Relaxed structures from a DFT study of one V atom on free-standing monolayer 1T-PtSe2 with one Se vacancy in the upper face

They can include metastable forms and reference structures, such as a clean host or a free molecule. Learned potentials proposed many of the starting structures, and made any amorphous part.

A slab (Pt16Se31V, net moment 1 μB), relaxed in r2SCAN+rVV10:
48
Lattice="14.737 0 0 -7.3685 12.7626 0 0 0 17" pbc="T T F"
V 0 0.003 6.427
Se 0 2.095 7.784
Se 3.833 2.219 7.798
Se 10.903 2.219 7.799
Se -5.548 11.704 7.778
Se 5.546 11.703 7.775
Se 7.368 2.147 7.906
Se -1.844 5.323 7.911
Se 1.842 5.323 7.911
Se 5.533 5.323 7.911
Se 9.203 5.323 7.912
Se 7.367 8.427 7.867
Se -3.677 8.502 7.915
Se -0.001 8.503 7.891
Se 3.675 8.503 7.915
Se -1.832 11.699 7.905
Se 1.83 11.698 7.906
Pt 1.84 1.044 9.095
Pt 12.896 1.043 9.093
Pt 7.367 10.638 9.1
Pt 5.525 1.073 9.218
Pt 9.21 1.073 9.218
Pt 3.678 4.242 9.229
Pt 11.058 4.242 9.229
Pt -0.001 4.27 9.234
Pt 7.368 4.262 9.244
Pt -1.84 7.441 9.234
Pt 1.838 7.441 9.234
Pt 5.533 7.465 9.241
Pt 9.202 7.465 9.241
Pt -3.657 10.627 9.236
Pt -0.001 10.633 9.228
Pt 3.655 10.627 9.237
Se 3.611 0.027 10.493
Se 11.125 0.028 10.492
Se 1.827 3.1 10.495
Se 12.908 3.098 10.493
Se 5.576 9.647 10.519
Se 9.159 9.647 10.519
Se 5.522 3.189 10.559
Se 9.213 3.188 10.559
Se -3.685 6.38 10.562
Se -0.001 6.399 10.565
Se 3.683 6.381 10.562
Se 7.368 6.395 10.573
Se -1.81 9.554 10.568
Se 1.805 9.553 10.569
Se -0.001 12.76 10.557

A slab (Pt16Se31V, net moment 3 μB), relaxed in r2SCAN+rVV10:
48
Lattice="14.737 0 0 -7.3685 12.7626 0 0 0 17" pbc="T T F"
Se 3.835 2.217 7.112
Se 10.898 2.217 7.112
Se 7.366 8.332 7.112
Se -0.002 2.135 7.158
Se 7.366 2.123 7.236
Se -1.852 5.319 7.211
Se 1.848 5.319 7.211
Se 5.519 5.322 7.237
Se 9.213 5.322 7.236
Se -3.69 8.502 7.211
Se -0.002 8.51 7.203
Se 3.686 8.502 7.211
Se -5.522 11.697 7.157
Se -1.84 11.707 7.211
Se 1.836 11.707 7.211
Se 5.518 11.697 7.157
Pt 1.851 1.071 8.454
Pt 5.525 1.068 8.549
Pt 9.207 1.068 8.549
Pt 12.882 1.071 8.454
Pt -0.002 4.255 8.516
Pt 3.685 4.255 8.549
Pt 7.366 4.255 8.547
Pt 11.047 4.255 8.548
Pt -1.845 7.446 8.536
Pt 1.84 7.446 8.536
Pt 5.526 7.443 8.549
Pt 9.206 7.443 8.549
Pt -3.687 10.637 8.516
Pt -0.002 10.637 8.536
Pt 3.683 10.637 8.516
Pt 7.366 10.624 8.453
V -0.002 0.001 9.515
Se 3.637 0.003 9.84
Se 11.096 0.003 9.84
Se 1.819 3.152 9.84
Se 12.914 3.152 9.84
Se 5.548 9.612 9.84
Se 9.184 9.612 9.84
Se 5.522 3.191 9.876
Se 9.211 3.191 9.876
Se -3.674 6.389 9.888
Se -0.002 6.373 9.855
Se 3.67 6.39 9.888
Se 7.366 6.385 9.876
Se -1.853 9.578 9.855
Se 1.848 9.578 9.855
Se -0.002 12.749 9.888

A slab (Pt16Se31V, net moment 5 μB), relaxed in r2SCAN+rVV10:
48
Lattice="14.737 0 0 -7.3685 12.7626 0 0 0 17" pbc="T T F"
Se 3.864 2.2 7.112
Se 10.926 2.2 7.112
Se 7.396 8.315 7.112
Se 0.027 2.118 7.159
Se 7.395 2.106 7.236
Se -1.823 5.302 7.211
Se 1.877 5.302 7.211
Se 5.548 5.305 7.236
Se 9.242 5.305 7.236
Se -3.661 8.486 7.211
Se 0.027 8.493 7.203
Se 3.715 8.486 7.211
Se -5.494 11.681 7.158
Se -1.811 11.69 7.212
Se 1.865 11.69 7.211
Se 5.547 11.68 7.157
Pt 1.88 1.055 8.455
Pt 5.554 1.051 8.548
Pt 9.236 1.051 8.549
Pt 12.911 1.054 8.454
Pt 0.027 4.238 8.517
Pt 3.714 4.238 8.549
Pt 7.395 4.239 8.547
Pt 11.076 4.238 8.548
Pt -1.816 7.429 8.536
Pt 1.869 7.429 8.536
Pt 5.555 7.427 8.548
Pt 9.235 7.426 8.549
Pt -3.658 10.62 8.517
Pt 0.027 10.62 8.536
Pt 3.712 10.62 8.517
Pt 7.395 10.608 8.453
V -7.341 12.747 9.514
Se -1.794 3.135 9.84
Se 1.848 3.135 9.84
Se -5.524 9.594 9.839
Se 5.578 9.595 9.84
Se -3.702 12.748 9.841
Se 3.756 12.749 9.84
Se 5.551 3.174 9.876
Se 9.239 3.174 9.876
Se -3.645 6.373 9.888
Se 0.027 6.356 9.855
Se 3.699 6.373 9.888
Se 7.395 6.368 9.876
Se -1.824 9.561 9.855
Se 1.877 9.561 9.855
Se 0.027 12.733 9.888

A slab (Pt16Se31V, net moment 3 μB), relaxed in r2SCAN+rVV10:
48
Lattice="14.737 0 0 -7.3685 12.7626 0 0 0 17" pbc="T T F"
Se 7.373 8.342 7.016
Se 0.005 2.069 7.231
Se -5.476 11.641 7.157
Se 5.486 11.641 7.158
Se 3.716 2.135 7.287
Se 7.373 2.111 7.31
Se 11.03 2.135 7.287
Se -1.842 5.28 7.301
Se 1.851 5.279 7.3
Se 5.52 5.303 7.315
Se 9.226 5.303 7.315
Se -3.671 8.484 7.275
Se 0.005 8.471 7.301
Se 3.68 8.484 7.275
Se -1.838 11.677 7.287
Se 1.847 11.677 7.287
V 7.373 10.356 8.425
Pt 1.83 0.972 8.512
Pt 12.916 0.972 8.512
Pt 5.517 1.038 8.627
Pt 9.229 1.038 8.628
Pt 0.005 4.191 8.593
Pt 3.682 4.231 8.65
Pt 7.373 4.239 8.629
Pt -1.84 7.415 8.618
Pt 1.849 7.415 8.618
Pt 5.556 7.471 8.586
Pt 9.19 7.471 8.586
Pt -3.685 10.606 8.591
Pt 0.005 10.611 8.613
Pt 3.694 10.606 8.591
Pt 11.064 4.231 8.65
Pt 7.373 12.324 9.72
Se 1.818 3.077 9.907
Se 12.928 3.077 9.907
Se 0.005 6.328 9.942
Se 3.731 6.404 9.932
Se 7.373 6.398 9.929
Se 11.015 6.404 9.932
Se -1.845 9.548 9.941
Se 1.854 9.548 9.941
Se -3.738 12.722 9.903
Se 0.005 12.733 9.942
Se 3.747 12.721 9.903
Se 5.535 3.166 9.962
Se 9.211 3.166 9.962
Se -5.53 9.635 9.984
Se 5.54 9.635 9.983

A slab (Pt16Se31V, net moment 3 μB), relaxed in r2SCAN+rVV10:
48
Lattice="14.737 0 0 -7.3685 12.7626 0 0 0 17" pbc="T T F"
V 14.735 0.001 6.744
Se 3.898 2.253 7.409
Se 10.833 2.253 7.408
Se 7.366 8.259 7.408
Se -0.002 2.251 7.459
Se -5.422 11.639 7.46
Se 5.418 11.639 7.462
Se 7.366 2.132 7.562
Se 5.527 5.317 7.562
Se 9.205 5.317 7.561
Se -1.853 5.35 7.58
Se 1.85 5.35 7.581
Se -3.664 8.486 7.58
Se -0.002 8.509 7.603
Se 3.66 8.487 7.582
Se -1.813 11.693 7.581
Se 1.809 11.693 7.582
Pt 1.826 1.057 8.684
Pt 12.906 1.058 8.684
Pt 7.367 10.652 8.685
Pt 5.522 1.073 8.881
Pt 9.211 1.073 8.88
Pt 3.688 4.249 8.881
Pt 11.044 4.249 8.879
Pt -0.002 4.296 8.888
Pt 7.366 4.255 8.888
Pt -1.843 7.447 8.938
Pt 1.838 7.447 8.939
Pt 5.533 7.444 8.88
Pt 9.2 7.444 8.88
Pt -3.651 10.616 8.888
Pt -0.002 10.635 8.938
Pt 3.648 10.617 8.89
Se 3.588 0.042 10.132
Se 11.144 0.042 10.132
Se 1.828 3.09 10.131
Se 12.904 3.091 10.131
Se 5.606 9.633 10.133
Se 9.127 9.633 10.132
Se 7.366 0.009 10.248
Se 5.52 3.19 10.207
Se 9.213 3.19 10.207
Se 3.69 6.378 10.248
Se 7.366 6.387 10.207
Se 11.043 6.378 10.247
Se -0.002 6.365 10.255
Se -1.859 9.581 10.255
Se 1.854 9.582 10.256
